Relaxed structures from a DFT study of these cases:
- Ir (Fm-3m)
- pseudomorphic Ir on bare WC(0001), ending in W

They can include metastable forms and reference structures, such as a clean host or a free molecule. Learned potentials proposed many of the starting structures, and made any amorphous part.

Whole layers (C3IrW4), relaxed in r2SCAN+rVV10 with the first 3 atoms held:
8
Lattice="2.5176 1.4536 0 -2.5176 1.4536 0 0 0 30.5" pbc="T T F"
W 0 0 2
C -0.839 1.454 3.416
W 0 0 4.833
C -0.839 1.454 6.249
W 0 0 7.673
C -0.84 1.454 9.077
W -0.001 0.001 10.495
Ir 0.839 1.455 12.55

Whole layers (C3IrW4), relaxed in r2SCAN+rVV10 with the first 3 atoms held:
8
Lattice="2.5176 1.4536 0 -2.5176 1.4536 0 0 0 30.5" pbc="T T F"
W 0 0 2
C -0.839 1.454 3.416
W 0 0 4.833
C -0.84 1.453 6.247
W 2.517 1.454 7.669
C -0.84 1.453 9.082
W 2.516 1.454 10.483
Ir -0.841 1.454 12.506

Whole layers (C3IrW4), relaxed in PBEsol with the first 3 atoms held:
8
Lattice="2.5176 1.4536 0 -2.5176 1.4536 0 0 0 30.5" pbc="T T F"
W 0 0 2
C -0.839 1.454 3.416
W 0 0 4.833
C -0.839 1.454 6.241
W 0 0 7.661
C -0.839 1.454 9.067
W 0 0 10.468
Ir -0.839 1.454 12.485

Whole layers (C3IrW4), relaxed in rev-vdW-DF2 with the first 3 atoms held:
8
Lattice="2.5176 1.4536 0 -2.5176 1.4536 0 0 0 30.5" pbc="T T F"
W 0 0 2
C -0.839 1.454 3.416
W 0 0 4.833
C -0.839 1.454 6.252
W 0 0 7.682
C -0.839 1.454 9.099
W 0 0 10.511
Ir -0.839 1.454 12.55

Whole layers (C3IrW4), relaxed in RPBE with the first 3 atoms held:
8
Lattice="2.5176 1.4536 0 -2.5176 1.4536 0 0 0 30.5" pbc="T T F"
W 0 0 2
C -0.839 1.454 3.416
W 0 0 4.833
C -0.839 1.454 6.265
W 0 0 7.704
C -0.839 1.454 9.134
W 0 0 10.553
Ir -0.839 1.454 12.618

Whole layers (C3Ir2W4, net moment 1 μB), relaxed in r2SCAN+rVV10 with the first 3 atoms held:
9
Lattice="2.5176 1.4536 0 -2.5176 1.4536 0 0 0 30.5" pbc="T T F"
W 0 0 2
C -0.839 1.454 3.416
W 0 0 4.833
C -0.84 1.454 6.246
W 2.517 1.453 7.672
C -0.841 1.453 9.085
W 2.516 1.453 10.485
Ir -0.842 1.453 12.605
Ir 0.835 1.453 14.771

Whole layers (C3Ir2W4, net moment 1 μB), relaxed in r2SCAN+rVV10 with the first 3 atoms held:
9
Lattice="2.5176 1.4536 0 -2.5176 1.4536 0 0 0 30.5" pbc="T T F"
W 0 0 2
C -0.839 1.454 3.416
W 0 0 4.833
C -0.839 1.454 6.242
W 0 0 7.673
C -0.839 1.454 9.075
W 0.001 0 10.486
Ir -0.838 1.454 12.581
Ir 0.001 0.001 14.697

Whole layers (C3Ir2W4), relaxed in r2SCAN+rVV10 with the first 3 atoms held:
9
Lattice="2.5176 1.4536 0 -2.5176 1.4536 0 0 0 30.5" pbc="T T F"
W 0 0 2
C -0.839 1.454 3.416
W 0 0 4.833
C -0.84 1.454 6.25
W 0 0.001 7.671
C -0.84 1.455 9.088
W -0.001 0.002 10.489
Ir 0.838 1.457 12.675
Ir -0.842 1.459 14.788

Whole layers (C3Ir2W4, net moment 0.7 μB), relaxed in r2SCAN+rVV10 with the first 3 atoms held:
9
Lattice="2.5176 1.4536 0 -2.5176 1.4536 0 0 0 30.5" pbc="T T F"
W 0 0 2
C -0.839 1.454 3.416
W 0 0 4.833
C -0.839 1.454 6.249
W -2.517 1.453 7.673
C -0.839 1.453 9.076
W -2.517 1.453 10.492
Ir 0.84 1.453 12.631
Ir -2.517 1.453 14.714

Whole layers (C3Ir2W4), relaxed in PBEsol with the first 3 atoms held:
9
Lattice="2.5176 1.4536 0 -2.5176 1.4536 0 0 0 30.5" pbc="T T F"
W 0 0 2
C -0.839 1.454 3.416
W 0 0 4.833
C -0.839 1.454 6.239
W 0 0 7.664
C -0.839 1.454 9.063
W 0 0 10.469
Ir -0.839 1.453 12.567
Ir 0 0 14.664

Whole layers (C3Ir2W4), relaxed in rev-vdW-DF2 with the first 3 atoms held:
9
Lattice="2.5176 1.4536 0 -2.5176 1.4536 0 0 0 30.5" pbc="T T F"
W 0 0 2
C -0.839 1.454 3.416
W 0 0 4.833
C -0.839 1.454 6.25
W 0 0 7.686
C -0.839 1.454 9.095
W 0 0.001 10.511
Ir -0.839 1.455 12.628
Ir 0 0.001 14.761

Whole layers (C3Ir2W4, net moment 0.4 μB), relaxed in RPBE with the first 3 atoms held:
9
Lattice="2.5176 1.4536 0 -2.5176 1.4536 0 0 0 30.5" pbc="T T F"
W 0 0 2
C -0.839 1.454 3.416
W 0 0 4.833
C -0.839 1.454 6.262
W 0 0.001 7.707
C -0.839 1.455 9.129
W 0 0.002 10.553
Ir -0.839 1.456 12.694
Ir 0 0.002 14.861

Whole layers (C3Ir3W4, net moment 0.6 μB), relaxed in r2SCAN+rVV10 with the first 3 atoms held:
10
Lattice="2.5176 1.4536 0 -2.5176 1.4536 0 0 0 30.5" pbc="T T F"
W 0 0 2
C -0.839 1.454 3.416
W 0 0 4.833
C -0.839 1.454 6.245
W 0 0 7.673
C -0.839 1.453 9.081
W 0 0 10.487
Ir -0.839 1.453 12.582
Ir 0 2.907 14.729
Ir -0.839 1.453 16.776

Whole layers (C3Ir3W4), relaxed in r2SCAN+rVV10 with the first 3 atoms held:
10
Lattice="2.5176 1.4536 0 -2.5176 1.4536 0 0 0 30.5" pbc="T T F"
W 0 0 2
C -0.839 1.454 3.416
W 0 0 4.833
C -0.84 1.454 6.245
W -0.001 0 7.671
C -0.84 1.454 9.083
W -0.001 0 10.484
Ir -0.841 1.454 12.592
Ir 2.515 1.455 14.759
Ir 0.835 1.455 16.81

Whole layers (C3Ir3W4, net moment 1.2 μB), relaxed in r2SCAN+rVV10 with the first 3 atoms held:
10
Lattice="2.5176 1.4536 0 -2.5176 1.4536 0 0 0 30.5" pbc="T T F"
W 0 0 2
C -0.839 1.454 3.416
W 0 0 4.833
C -0.839 1.454 6.248
W 0.001 0 7.67
C -0.838 1.454 9.088
W -2.516 1.454 10.483
Ir -0.838 1.454 12.6
Ir 0.841 1.454 14.815
Ir -0.837 1.454 16.834

Whole layers (C3Ir3W4), relaxed in r2SCAN+rVV10 with the first 3 atoms held:
10
Lattice="2.5176 1.4536 0 -2.5176 1.4536 0 0 0 30.5" pbc="T T F"
W 0 0 2
C -0.839 1.454 3.416
W 0 0 4.833
C -0.838 1.454 6.247
W -2.516 1.454 7.671
C -0.837 1.454 9.088
W -2.514 1.454 10.482
Ir -0.834 1.454 12.609
Ir 0.844 1.454 14.829
Ir -2.512 1.454 16.863

Whole layers (C3Ir3W4), relaxed in r2SCAN+rVV10 with the first 3 atoms held:
10
Lattice="2.5176 1.4536 0 -2.5176 1.4536 0 0 0 30.5" pbc="T T F"
W 0 0 2
C -0.839 1.454 3.416
W 0 0 4.833
C -0.839 1.453 6.25
W -2.517 1.453 7.672
C -0.839 1.453 9.078
W -2.517 1.453 10.491
Ir 0.84 1.453 12.639
Ir 0.001 2.906 14.772
Ir -0.838 1.453 16.83

Whole layers (C3Ir3W4, net moment 0.7 μB), relaxed in r2SCAN+rVV10 with the first 3 atoms held:
10
Lattice="2.5176 1.4536 0 -2.5176 1.4536 0 0 0 30.5" pbc="T T F"
W 0 0 2
C -0.839 1.454 3.416
W 0 0 4.833
C -0.839 1.454 6.252
W -2.517 1.454 7.673
C -0.838 1.454 9.081
W -2.516 1.454 10.491
Ir 0.841 1.454 12.631
Ir -2.515 1.454 14.747
Ir 0.84 1.454 16.79

Whole layers (C3Ir3W4, net moment 1.3 μB), relaxed in r2SCAN+rVV10 with the first 3 atoms held:
10
Lattice="2.5176 1.4536 0 -2.5176 1.4536 0 0 0 30.5" pbc="T T F"
W 0 0 2
C -0.839 1.454 3.416
W 0 0 4.833
C -0.839 1.454 6.252
W 0 0.001 7.672
C -0.84 1.455 9.087
W 0 0.002 10.49
Ir 0.838 1.456 12.66
Ir -0.84 1.458 14.842
Ir 0.838 1.458 16.866

Whole layers (C3Ir3W4, net moment 0.5 μB), relaxed in r2SCAN+rVV10 with the first 3 atoms held:
10
Lattice="2.5176 1.4536 0 -2.5176 1.4536 0 0 0 30.5" pbc="T T F"
W 0 0 2
C -0.839 1.454 3.416
W 0 0 4.833
C -0.839 1.454 6.25
W -0.001 0 7.671
C -0.84 1.454 9.086
W 2.517 1.454 10.49
Ir 0.836 1.454 12.663
Ir -0.841 1.454 14.854
Ir 2.516 1.454 16.892

Whole layers (C3Ir3W4), relaxed in PBEsol with the first 3 atoms held:
10
Lattice="2.5176 1.4536 0 -2.5176 1.4536 0 0 0 30.5" pbc="T T F"
W 0 0 2
C -0.839 1.454 3.416
W 0 0 4.833
C -0.839 1.454 6.24
W 0 0 7.663
C -0.839 1.454 9.07
W 0 0 10.469
Ir -0.839 1.454 12.572
Ir 0 0 14.733
Ir 0.839 1.454 16.779

Whole layers (C3Ir3W4), relaxed in rev-vdW-DF2 with the first 3 atoms held:
10
Lattice="2.5176 1.4536 0 -2.5176 1.4536 0 0 0 30.5" pbc="T T F"
W 0 0 2
C -0.839 1.454 3.416
W 0 0 4.833
C -0.839 1.454 6.252
W 0 0 7.685
C -0.84 1.454 9.102
W 0 0.001 10.512
Ir -0.84 1.455 12.633
Ir -0.001 0.002 14.826
Ir 0.838 1.455 16.901

Whole layers (C3Ir3W4), relaxed in RPBE with the first 3 atoms held:
10
Lattice="2.5176 1.4536 0 -2.5176 1.4536 0 0 0 30.5" pbc="T T F"
W 0 0 2
C -0.839 1.454 3.416
W 0 0 4.833
C -0.84 1.454 6.264
W -0.001 0.001 7.706
C -0.841 1.455 9.135
W -0.002 0.002 10.552
Ir -0.842 1.456 12.698
Ir -0.004 0.003 14.922
Ir 0.835 1.457 17.021
